Relaxed crystal structures

NbMoB (Cmcm), relaxed in r2SCAN:
{"group": "Cmcm", "cell": {"a": 3.2, "b": 15.308, "c": 3.164}, "sites": [["Mo", "4c", 0, 0.0814, 0.25], ["Nb", "4c", 0, 0.3048, 0.25], ["B", "4c", 0, 0.4676, 0.25]]}
